Relaxed point defects in Nb2Se3TeI4 (P-1)

Each is one defect in a periodic cell, named by the atoms that it adds and removes. Nearby atoms may have rearranged, and its site needn't be the most stable one. Unless it was free, the lattice is the bulk crystal's, which may come from another functional.

One interstitial H atom (HI24Nb12Se18Te6, charge +1), loosely relaxed in r2SCAN+rVV10:
61
Lattice="0.033 12.256 0.0018 -10.8124 6.1285 0.0043 1.6904 3.7137 13.9898" pbc="T T T"
Nb -3.596 4.607 0.004
Nb -3.593 7.605 0.012
Nb -7.223 10.673 0.037
Nb -0.013 10.773 0.007
Nb -7.244 13.845 0.043
Te -9.511 12.243 0.817
Te -5.742 6.116 1.113
Te -2.16 12.249 1.069
I -1.296 3.611 1.658
I -8.553 8.624 1.66
I -1.317 8.636 1.673
I -4.899 9.724 1.682
I -4.94 14.802 1.703
I -8.54 15.863 1.684
Se -6.921 12.251 2.043
Se -3.522 6.101 2.198
Se 0.035 12.276 2.205
H -9.688 12.264 2.508
Se -6.27 7.968 4.802
Se -9.872 14.119 4.799
Se -2.646 14.099 4.821
I -8.641 10.504 5.315
I -1.44 5.505 5.352
I -1.435 10.483 5.355
I -5.027 11.646 5.371
I -5.029 16.602 5.364
I -8.634 17.77 5.356
Se -4.37 7.984 6.093
Se -7.97 14.122 6.088
Se -0.746 14.113 6.109
Nb -6.356 6.508 6.998
Nb -6.346 9.472 6.982
Nb 0.865 9.476 6.987
Nb -9.946 12.631 6.982
Nb -2.73 12.633 7.015
Nb -2.727 15.593 7.006
Se -8.341 7.993 7.878
Se -1.112 7.985 7.88
Se -4.706 14.115 7.914
I -0.448 4.337 8.621
I -4.054 10.459 8.64
I -7.65 11.625 8.617
I -7.64 16.589 8.626
I -4.063 5.497 8.659
I -0.431 11.607 8.656
Se -6.447 8.013 9.175
Se 0.787 7.989 9.169
Se -2.805 14.124 9.203
Se -9.205 9.835 11.789
Se -2.025 9.821 11.826
Se -5.654 15.981 11.907
I -0.632 6.241 12.305
I -7.793 13.4 12.289
I -7.829 18.526 12.302
I -4.231 7.313 12.358
I -4.215 12.351 12.372
I -0.609 13.456 12.351
Te -7.011 9.839 12.928
Te 0.236 9.832 12.897
Te -3.402 15.974 12.932
Nb 1.649 5.198 13.983

One interstitial H atom (HI24Nb12Se18Te6, charge -1), loosely relaxed in r2SCAN+rVV10:
61
Lattice="0.033 12.256 0.0018 -10.8124 6.1285 0.0043 1.6904 3.7137 13.9898" pbc="T T T"
Nb -3.615 7.671 0.003
Te -9.357 12.311 1.049
Te -5.761 6.177 1.072
Te -2.125 12.301 1.068
I -8.554 8.701 1.6
I -4.911 14.807 1.644
I -1.325 3.651 1.665
I -1.325 8.695 1.659
I -4.921 9.791 1.661
I -8.504 15.908 1.659
Se -3.563 6.182 2.199
Se -7.16 12.308 2.182
Se 0.082 12.313 2.184
H -8.011 7.875 4.385
Se -6.535 7.904 4.703
Se -9.944 14.067 4.817
Se -2.646 14.05 4.807
I -8.693 10.536 5.323
I -5.028 11.609 5.339
I -5.025 16.559 5.324
I -1.484 5.448 5.37
I -1.493 10.425 5.372
I -8.695 17.603 5.382
Se -8.038 14.069 6.1
Se -0.755 14.071 6.111
Se -4.247 7.955 6.371
Nb -6.295 9.369 6.936
Nb -6.287 6.506 6.957
Nb 0.798 6.466 7.003
Nb 0.8 9.406 7.013
Nb -2.752 12.597 7.01
Nb -2.752 15.545 6.995
Se -8.33 7.931 7.774
Se -1.211 7.935 7.938
Se -4.739 14.072 7.877
I -0.475 4.273 8.639
I -7.685 11.585 8.616
I -7.668 16.538 8.635
I -4.079 5.344 8.717
I -4.098 10.561 8.724
I -0.439 11.597 8.659
Se 0.738 7.931 9.188
Se -6.484 7.964 9.157
Se -2.854 14.089 9.188
Se -9.205 9.878 11.786
Se -1.977 9.89 11.795
Se -5.576 16.014 11.784
I -0.638 6.276 12.326
I -4.224 7.386 12.314
I -4.226 12.407 12.329
I -7.822 13.514 12.296
I -0.597 13.504 12.325
I -7.819 18.533 12.315
Te -7.002 9.892 12.904
Te 0.219 9.894 12.93
Te -3.375 16.021 12.908
Nb 1.67 5.255 13.969
Nb -1.933 8.401 13.99
Nb -5.527 14.53 13.974
Nb 1.7 14.524 13.982
Nb -5.513 17.512 13.976

One interstitial H atom (HI24Nb12Se18Te6, atomic moments summing to 0.7 μB), loosely relaxed in r2SCAN+rVV10:
61
Lattice="0.033 12.256 0.0018 -10.8124 6.1285 0.0043 1.6904 3.7137 13.9898" pbc="T T T"
Nb -0.034 1.482 0
Nb -3.601 4.639 0.004
Nb -3.586 7.605 0.01
Nb -7.228 10.723 0.04
Nb -0.004 10.768 0.005
Nb -7.235 13.778 0.048
Te -9.548 12.233 0.788
Te -5.738 6.123 1.108
Te -2.155 12.245 1.069
I -1.301 3.608 1.658
I -8.555 8.636 1.671
I -1.314 8.653 1.681
I -4.902 9.706 1.676
I -4.896 14.8 1.666
I -8.527 15.848 1.684
Se -6.934 12.255 2.094
Se -3.521 6.12 2.204
Se 0.045 12.265 2.202
H -9.708 12.261 2.452
Se -6.271 7.971 4.801
Se -9.871 14.109 4.797
Se -2.651 14.1 4.815
I -8.645 10.495 5.329
I -1.443 5.509 5.362
I -1.438 10.478 5.359
I -5.028 11.644 5.373
I -5.03 16.603 5.365
I -8.632 17.77 5.362
Se -4.372 7.985 6.092
Se -7.969 14.12 6.084
Se -0.749 14.113 6.101
Nb -6.357 6.511 7.001
Nb -6.348 9.468 6.986
Nb 0.865 9.464 6.99
Nb -9.949 12.641 6.993
Nb -2.731 12.635 7.012
Nb -2.727 15.59 7.004
Se -8.338 7.993 7.888
Se -1.116 7.986 7.896
Se -4.707 14.114 7.916
I -0.451 4.336 8.623
I -4.053 10.458 8.638
I -7.65 11.625 8.625
I -7.642 16.588 8.626
I -4.059 5.497 8.656
I -0.431 11.613 8.652
Se -6.442 8.008 9.185
Se 0.782 7.994 9.185
Se -2.806 14.125 9.204
Se -9.197 9.835 11.799
Se -2.027 9.832 11.816
Se -5.653 15.972 11.87
I -0.638 6.238 12.314
I -7.8 13.391 12.296
I -0.609 13.469 12.345
I -7.827 18.533 12.297
I -4.239 7.302 12.368
I -4.216 12.358 12.376
Te -7.002 9.842 12.942
Te 0.249 9.834 12.888
Te -3.404 15.978 12.907
